Relaxed surfaces of Ti2TaC3 (C2/m)

Miller indices refer to the conventional cell with roughly a = 8.8 Å, b = 8.8 Å, c = 13.1 Å, beta = 90.0°. A slab's termination, or an adsorbate's site, needn't be the most stable one. Unless it was free, the lattice is the bulk crystal's, which may come from another functional.

A (001) slab (24 C, 8 Ta and 16 Ti atoms), relaxed in r2SCAN:
48
Lattice="6.1968 0 0 0.0021 6.1968 0 0 0 25.8015" pbc="T T F"
C 2.323 2.322 7.425
C 5.429 2.322 7.428
C 2.324 5.428 7.428
C 5.43 5.428 7.423
Ti 0.777 0.776 7.58
Ta 3.875 0.776 7.583
Ta 0.778 3.875 7.583
Ta 3.876 3.875 7.588
C 0.778 0.778 9.614
C 3.874 0.777 9.615
C 0.779 3.874 9.615
C 3.875 3.874 9.617
Ti 2.32 2.319 9.72
Ti 5.431 2.319 9.722
Ti 2.321 5.43 9.722
Ti 5.433 5.431 9.72
Ta 0.783 0.783 11.833
Ti 3.87 0.781 11.829
C 2.333 2.333 11.816
C 5.417 2.332 11.815
Ti 0.782 3.87 11.829
Ti 3.869 3.868 11.824
C 2.334 5.416 11.815
C 5.417 5.415 11.798
C 0.783 0.783 14.003
C 3.866 0.782 13.986
Ti 2.331 2.33 13.978
Ti 5.418 2.328 13.972
C 0.783 3.866 13.986
C 3.867 3.865 13.985
Ti 2.33 5.417 13.972
Ta 5.417 5.415 13.969
Ti 0.767 0.767 16.081
Ti 3.879 0.768 16.08
Ti 0.769 3.878 16.08
Ti 3.88 3.879 16.082
C 2.325 2.324 16.184
C 5.421 2.324 16.187
C 2.326 5.421 16.187
C 5.422 5.42 16.187
Ta 2.324 2.323 18.213
Ta 5.422 2.323 18.218
Ta 2.325 5.421 18.218
Ti 5.423 5.421 18.221
C 0.77 0.77 18.379
C 3.876 0.77 18.374
C 0.771 3.876 18.374
C 3.877 3.876 18.377

A (001) slab with H added as an adsorbate (24 C, 1 H, 8 Ta and 16 Ti atoms), relaxed in r2SCAN with the first 24 atoms held:
49
Lattice="6.1968 0 0 0.0021 6.1968 0 0 0 25.8015" pbc="T T F"
C 2.323 2.322 6.175
C 5.429 2.322 6.178
C 2.324 5.428 6.178
C 5.43 5.428 6.173
Ti 0.777 0.776 6.33
Ta 3.875 0.776 6.333
Ta 0.778 3.875 6.333
Ta 3.876 3.875 6.338
C 0.778 0.778 8.364
C 3.874 0.777 8.365
C 0.779 3.874 8.365
C 3.875 3.874 8.367
Ti 2.32 2.319 8.47
Ti 5.431 2.319 8.472
Ti 2.321 5.43 8.472
Ti 5.433 5.431 8.47
C 5.417 5.415 10.548
Ta 0.783 0.783 10.583
Ti 3.87 0.781 10.579
C 2.333 2.333 10.566
C 5.417 2.332 10.565
Ti 0.782 3.87 10.579
Ti 3.869 3.868 10.574
C 2.334 5.416 10.565
C 0.782 0.786 12.75
C 3.868 0.78 12.745
Ti 2.326 2.335 12.725
Ti 5.422 2.334 12.717
C 0.782 3.867 12.728
C 3.864 3.867 12.731
Ti 2.324 5.412 12.717
Ta 5.42 5.412 12.714
Ti 0.763 0.77 14.825
Ti 3.877 0.77 14.8
Ti 0.768 3.879 14.816
Ti 3.877 3.883 14.826
C 2.329 2.32 14.939
C 5.414 2.323 14.936
C 2.326 5.429 14.936
C 5.413 5.43 14.936
Ti 5.437 5.407 16.949
Ta 2.301 2.346 16.955
Ta 5.439 2.362 16.953
Ta 2.285 5.405 16.953
C 0.762 0.782 17.133
C 0.762 3.885 17.132
C 3.866 3.885 17.129
C 3.87 0.775 17.294
H 4.098 0.539 18.369
